Relaxed point defects in ZrTe2O8 (C2/c)

Each is one defect in a periodic cell, named by the atoms that it adds and removes. Nearby atoms may have rearranged, and its site needn't be the most stable one. Unless it was free, the lattice is the bulk crystal's, which may come from another functional.

One interstitial K atom (KO64Te16Zr8, charge -1), loosely relaxed in r2SCAN:
89
Lattice="3.8175 6.9972 -6.39 3.8175 -6.9972 -6.39 -8.5082 0 -6.421" pbc="T T T"
O -0.777 1.361 -16.444
O -2.059 -0.825 -15.503
O -1.31 -3.338 -14.912
O 0.903 -1.962 -14.784
Te -0.529 1.897 -14.574
Te -0.838 -1.593 -14.271
O -2.263 1.547 -14.043
O -0.062 0.16 -13.909
O -2.661 -1.32 -13.259
O 0.646 2.684 -13.332
O 3.281 2.093 -13.198
O -0.604 -2.091 -12.403
O -0.587 4.861 -12.371
O -3.955 -6.146 -12.289
O 2.207 -2.704 -12.274
O -3.963 0.893 -12.299
O 5.443 1.225 -12.305
O -1.013 -5.023 -11.659
O -3.172 -3.637 -11.733
O 2.906 -0.209 -11.741
O -3.209 3.381 -11.729
O -1.022 1.978 -11.579
O 5.133 -1.556 -11.527
Te -2.437 -1.832 -11.394
Te 3.681 1.546 -11.442
Te -2.402 5.115 -11.356
Zr 0.442 -3.633 -11.185
Zr 6.599 -0.219 -11.191
Zr 0.519 3.265 -11.217
Te -2.712 -5.401 -11.068
Te 3.387 -1.902 -11.019
Te -2.756 1.649 -11.046
O -4.198 -1.494 -10.932
O 1.968 1.92 -10.789
O 4.151 3.324 -10.76
O -4.134 5.512 -10.841
O -2.027 -0.106 -10.66
O -1.922 6.853 -10.683
O -1.257 -2.593 -10.166
O 1.586 -2.079 -10.053
O 4.878 0.845 -10.074
O -1.191 4.334 -10.121
O -4.565 1.396 -10.042
O 1.679 4.679 -10.026
O 0.074 -4.213 -9.26
O -2.548 -4.863 -9.197
O 3.634 -1.29 -9.178
O -2.528 2.177 -9.172
O -5.82 -0.836 -9.122
O 0.261 2.669 -9.061
O -5.121 -3.336 -8.582
O 1.011 0.158 -8.502
O -2.915 -1.988 -8.426
O 3.216 1.562 -8.355
O 3.433 -5.476 -8.332
Te 1.851 -1.584 -8.155
Te -4.323 1.907 -8.154
Te 1.863 5.344 -8.179
Te 1.572 -5.172 -8.074
Zr -1.366 -3.345 -8.009
Zr 4.717 0.241 -8.012
Zr -1.404 3.722 -7.985
Te -4.621 -1.601 -7.857
Te 1.479 1.891 -7.834
O -6.051 1.507 -7.658
O 2.499 -3.223 -7.623
O 0.128 -1.997 -7.603
O 0.11 5.03 -7.619
O -3.835 0.157 -7.509
O 2.266 3.631 -7.422
O 3.027 -0.713 -6.903
O -3.118 2.683 -6.918
O 3.046 6.135 -6.908
O -6.439 -1.355 -6.843
O -0.353 2.124 -6.807
O 1.704 1.398 -5.957
O -1.646 -2.629 -5.923
O -0.902 -0.141 -5.276
O 1.325 -1.487 -5.162
K 2.824 -3.584 -4.971
Te -0.117 1.614 -4.924
Zr 2.825 -0.091 -4.82
Te -0.423 -1.911 -4.659
O -1.833 2.007 -4.321
O 0.376 3.345 -4.261
O 1.148 0.819 -3.739
O -0.119 -1.436 -2.781
O -2.561 -0.027 -2.468
Zr 0.956 0.157 -1.619

One interstitial K atom (KO128Te32Zr16, charge +1), loosely relaxed in r2SCAN:
177
Lattice="0 -13.9945 0 -12.3258 -6.9972 -0.031 7.6351 0 -12.7799" pbc="T T T"
O -0.596 -16.141 -12.367
O -0.583 -9.139 -12.368
O 5.572 -5.633 -12.351
O -3.935 -20.167 -12.301
O 2.223 -16.664 -12.28
O -3.932 -13.159 -12.299
O 5.576 -12.634 -12.345
O 2.23 -9.666 -12.281
O -3.192 -17.642 -11.726
O 2.97 -14.145 -11.701
O -3.185 -10.645 -11.726
O 2.972 -7.147 -11.703
O -0.986 -12.016 -11.581
O 5.178 -8.516 -11.556
O -0.993 -5.02 -11.581
O 5.172 -1.524 -11.557
Te -2.407 -15.887 -11.362
Te -2.402 -8.891 -11.361
Te 3.763 -12.39 -11.343
Te 3.757 -5.391 -11.348
Zr 0.522 -10.697 -11.193
Zr 6.681 -7.191 -11.183
Zr 0.512 -3.7 -11.204
Zr 6.68 -0.203 -11.183
Te -2.729 -5.392 -11.055
Te -2.723 -12.388 -11.049
Te 3.442 -8.89 -11.034
Te 3.436 -1.895 -11.036
O -4.143 -15.513 -10.84
O 2.027 -12.018 -10.816
O -4.138 -8.52 -10.839
O 2.021 -5.019 -10.815
O -1.938 -14.144 -10.692
O 4.226 -10.646 -10.67
O -1.937 -7.147 -10.695
O 4.217 -3.648 -10.67
O -4.542 -19.631 -10.052
O -1.195 -16.663 -10.116
O 4.969 -13.17 -10.096
O -1.187 -9.665 -10.117
O 4.967 -6.162 -10.097
O 1.618 -16.137 -10.029
O -4.536 -12.631 -10.045
O 1.633 -9.146 -10.029
O -2.495 -11.851 -9.171
O 3.667 -8.353 -9.154
O -2.504 -4.853 -9.176
O -5.85 -14.815 -9.102
O 0.318 -11.323 -9.085
O -5.847 -7.829 -9.102
O 0.301 -4.331 -9.095
O 3.656 -1.363 -9.148
O -5.106 -17.336 -8.529
O 1.054 -13.84 -8.51
O -5.094 -10.341 -8.52
O 1.063 -6.863 -8.544
O -2.903 -15.965 -8.385
O 3.263 -12.487 -8.353
O -2.889 -8.966 -8.377
O 3.26 -5.468 -8.349
Te -4.316 -19.093 -8.176
Te 1.84 -15.59 -8.164
Te -4.306 -12.097 -8.167
Te 1.862 -8.61 -8.156
Zr -7.55 -20.794 -8.02
Zr -1.407 -17.286 -8.011
Zr -1.389 -10.291 -8.006
Zr 4.775 -6.788 -7.992
Te -4.639 -15.593 -7.861
Te -4.626 -8.596 -7.861
Te 1.505 -5.13 -7.873
Te 1.529 -12.099 -7.844
O -6.052 -19.469 -7.649
O 0.112 -15.971 -7.618
O -6.044 -12.468 -7.635
O 0.128 -8.979 -7.624
O -3.847 -13.842 -7.494
O 2.326 -10.351 -7.479
O -3.848 -6.839 -7.499
O 2.281 -3.358 -7.471
O -3.096 -11.319 -6.92
O 3.064 -7.825 -6.903
O -3.11 -4.321 -6.927
O 3.047 -0.853 -6.886
O -6.453 -15.341 -6.849
O -0.279 -11.852 -6.836
O -6.433 -8.353 -6.844
O -0.309 -4.875 -6.848
O -4.414 -16.135 -5.981
O 1.759 -12.627 -5.961
O -4.388 -9.125 -5.973
O 1.734 -5.664 -5.988
O -7.754 -20.155 -5.905
O -1.613 -16.656 -5.898
O -7.749 -13.133 -5.886
O -1.579 -9.679 -5.884
O -7.017 -17.646 -5.342
O -0.853 -14.131 -5.339
O -6.931 -10.651 -5.305
O -0.862 -7.175 -5.329
O -4.763 -12.05 -5.171
O 1.35 -8.521 -5.164
O -4.816 -5.018 -5.195
O 1.338 -1.502 -5.123
Te -6.218 -15.901 -4.985
Te -0.057 -12.382 -4.96
Te -6.173 -8.864 -4.969
Te -0.113 -5.427 -4.977
Zr -3.284 -10.694 -4.805
Zr 2.863 -7.234 -4.793
Zr -3.316 -3.698 -4.812
K 2.865 -3.568 -4.802
Zr 2.863 -0.13 -4.792
Te -6.544 -5.385 -4.657
Te -6.486 -12.425 -4.639
Te -0.381 -8.904 -4.631
Te -0.426 -1.868 -4.647
O -7.948 -15.517 -4.451
O -7.938 -8.499 -4.493
O -1.785 -12.016 -4.422
O -1.835 -5.051 -4.445
O -5.737 -14.173 -4.286
O 0.415 -10.649 -4.274
O -5.749 -7.133 -4.276
O 0.335 -3.654 -4.311
O -8.359 -19.624 -3.656
O -5.02 -16.677 -3.732
O 1.153 -13.157 -3.712
O -4.986 -9.657 -3.719
O 1.151 -6.137 -3.731
O -2.211 -16.124 -3.644
O -8.333 -12.66 -3.63
O -2.184 -9.14 -3.634
O -6.289 -11.873 -2.768
O -0.146 -8.344 -2.767
O -6.322 -4.853 -2.782
O -0.167 -1.354 -2.773
O -9.662 -14.822 -2.713
O -3.49 -11.318 -2.69
O -9.648 -7.848 -2.731
O -3.503 -4.323 -2.696
O -8.924 -17.347 -2.139
O -2.751 -13.838 -2.118
O -8.879 -10.355 -2.149
O -2.75 -6.846 -2.123
O -6.727 -15.976 -1.992
O -0.548 -12.472 -1.968
O -6.713 -8.975 -2
O -0.555 -5.471 -1.982
Te -8.129 -19.095 -1.772
Te -1.973 -15.594 -1.756
Te -1.96 -8.597 -1.754
Te -8.104 -12.126 -1.745
Zr -5.21 -17.289 -1.611
Zr 0.95 -13.797 -1.597
Zr -5.193 -10.289 -1.606
Zr 0.952 -6.788 -1.594
Te -8.46 -15.607 -1.459
Te -8.44 -8.594 -1.454
Te -2.284 -12.097 -1.441
Te -2.293 -5.101 -1.449
O -9.863 -19.483 -1.263
O -9.858 -12.466 -1.269
O -3.71 -15.964 -1.239
O -3.696 -8.968 -1.232
O -7.661 -13.859 -1.074
O -1.493 -10.34 -1.087
O -7.653 -6.843 -1.109
O -1.505 -3.344 -1.097
O -10.266 -15.351 -0.463
O -6.901 -11.327 -0.522
O -10.257 -8.361 -0.469
O -0.749 -7.818 -0.514
O -6.918 -4.326 -0.531
O -0.754 -0.831 -0.515
O -4.098 -11.852 -0.441
O -4.105 -4.856 -0.446
